Relaxed structures: Fd-3m C(111) on P42/mnm FeGa3(111)

12 cells of C(111) on 1 of FeGa3(111), with [11-2] along [1-10]; the film is strained by +3.3% and +0.1% in the plane and −0.1% along its normal. The learned potential PET-MAD placed the film on the substrate, for up to three pairs of terminations. DFT then relaxed up to 6 Å on each side of the interface, with the rest of the substrate held and the rest of the film rigid, and the same atoms of each slab alone.

The strained slab of Fd-3m C(111) alone (C168H12), relaxed in r2SCAN+rVV10:
180
Lattice="8.7224 0 0 4.3612 7.7951 0 0 0 28" pbc="T T F"
C 1.546 0.662 7.19
C 5.914 0.663 7.187
C 3.728 1.958 7.189
C 8.091 1.966 7.187
C 5.909 3.265 7.187
C 10.268 3.26 7.188
C 3.731 4.558 7.193
C 8.092 4.566 7.187
C 5.909 5.863 7.194
C 10.276 5.859 7.193
C 8.089 7.16 7.19
C 12.451 7.159 7.191
C 4.454 0.664 7.458
C 8.808 0.667 7.459
C 2.268 1.963 7.459
C 6.631 1.968 7.456
C 4.45 3.259 7.458
C 8.809 3.268 7.457
C 6.632 4.566 7.457
C 10.994 4.559 7.459
C 4.448 5.861 7.463
C 8.816 5.866 7.462
C 6.631 7.163 7.456
C 10.994 7.161 7.457
C 4.429 0.68 9.135
C 8.789 0.682 9.134
C 2.248 1.979 9.134
C 6.607 1.981 9.136
C 4.426 3.28 9.136
C 8.787 3.279 9.136
C 6.605 4.578 9.137
C 10.968 4.577 9.134
C 4.425 5.88 9.132
C 8.787 5.877 9.135
C 6.607 7.178 9.137
C 10.968 7.18 9.135
C 2.973 0.681 9.62
C 7.333 0.682 9.621
C 5.151 1.982 9.621
C 9.514 1.982 9.62
C 2.97 3.279 9.621
C 7.332 3.28 9.623
C 5.149 4.58 9.621
C 9.512 4.578 9.621
C 7.331 5.879 9.621
C 11.69 5.879 9.619
C 5.152 7.179 9.621
C 9.513 7.176 9.621
C 2.968 0.682 11.175
C 7.329 0.682 11.175
C 5.148 1.981 11.175
C 9.509 1.981 11.175
C 2.968 3.28 11.175
C 7.329 3.28 11.175
C 5.148 4.58 11.175
C 9.509 4.58 11.175
C 7.329 5.879 11.175
C 11.69 5.879 11.175
C 5.148 7.178 11.175
C 9.509 7.178 11.175
C 1.514 0.682 11.688
C 5.875 0.682 11.688
C 3.694 1.981 11.688
C 8.056 1.981 11.688
C 5.875 3.28 11.688
C 10.236 3.28 11.688
C 3.694 4.58 11.688
C 8.056 4.58 11.688
C 5.875 5.879 11.688
C 10.236 5.879 11.688
C 8.056 7.178 11.688
C 12.417 7.178 11.688
C 1.514 0.682 13.227
C 5.875 0.682 13.227
C 3.694 1.981 13.227
C 8.056 1.981 13.227
C 5.875 3.28 13.227
C 10.236 3.28 13.227
C 3.694 4.58 13.227
C 8.056 4.58 13.227
C 5.875 5.879 13.227
C 10.236 5.879 13.227
C 8.056 7.178 13.227
C 12.417 7.178 13.227
C 4.421 0.682 13.741
C 8.783 0.682 13.741
C 2.241 1.981 13.741
C 6.602 1.981 13.741
C 4.421 3.28 13.741
C 8.783 3.28 13.741
C 6.602 4.58 13.741
C 10.963 4.58 13.741
C 4.421 5.879 13.741
C 8.783 5.879 13.741
C 6.602 7.178 13.741
C 10.963 7.178 13.741
C 4.421 0.682 15.28
C 8.783 0.682 15.28
C 2.241 1.981 15.28
C 6.602 1.981 15.28
C 4.421 3.28 15.28
C 8.783 3.28 15.28
C 6.602 4.58 15.28
C 10.963 4.58 15.28
C 4.421 5.879 15.28
C 8.783 5.879 15.28
C 6.602 7.178 15.28
C 10.963 7.178 15.28
C 2.968 0.682 15.794
C 7.329 0.682 15.794
C 5.148 1.981 15.794
C 9.509 1.981 15.794
C 2.968 3.28 15.794
C 7.329 3.28 15.794
C 5.148 4.58 15.794
C 9.509 4.58 15.794
C 7.329 5.879 15.794
C 11.69 5.879 15.794
C 5.148 7.178 15.794
C 9.509 7.178 15.794
C 2.962 0.682 17.328
C 7.324 0.682 17.328
C 5.143 1.981 17.328
C 9.504 1.981 17.328
C 2.962 3.28 17.328
C 7.324 3.28 17.328
C 5.143 4.579 17.328
C 9.504 4.579 17.328
C 7.324 5.879 17.328
C 11.685 5.879 17.328
C 5.143 7.178 17.328
C 9.504 7.178 17.328
C 1.507 0.681 17.84
C 5.868 0.681 17.84
C 3.688 1.981 17.84
C 8.049 1.981 17.84
C 5.869 3.28 17.84
C 10.23 3.28 17.84
C 3.688 4.579 17.84
C 8.049 4.579 17.84
C 5.869 5.878 17.84
C 10.23 5.878 17.84
C 8.049 7.177 17.84
C 12.41 7.177 17.84
C 1.503 0.683 19.38
C 5.864 0.683 19.38
C 3.683 1.982 19.38
C 8.045 1.982 19.38
C 5.864 3.282 19.38
C 10.225 3.282 19.38
C 3.683 4.581 19.38
C 8.045 4.581 19.38
C 5.864 5.88 19.38
C 10.225 5.88 19.38
C 8.045 7.179 19.38
C 12.406 7.179 19.38
C 4.408 0.683 19.862
C 8.769 0.683 19.862
C 2.227 1.982 19.862
C 6.588 1.982 19.862
C 4.408 3.281 19.862
C 8.769 3.281 19.862
C 6.588 4.581 19.862
C 10.95 4.581 19.862
C 4.408 5.88 19.862
C 8.769 5.88 19.862
C 6.588 7.179 19.862
C 10.95 7.179 19.862
H 4.4 0.684 20.961
H 8.761 0.684 20.961
H 2.219 1.983 20.961
H 6.58 1.983 20.961
H 4.4 3.283 20.961
H 8.761 3.283 20.961
H 6.581 4.582 20.961
H 10.942 4.582 20.961
H 4.4 5.881 20.961
H 8.761 5.881 20.961
H 6.581 7.18 20.961
H 10.942 7.18 20.961
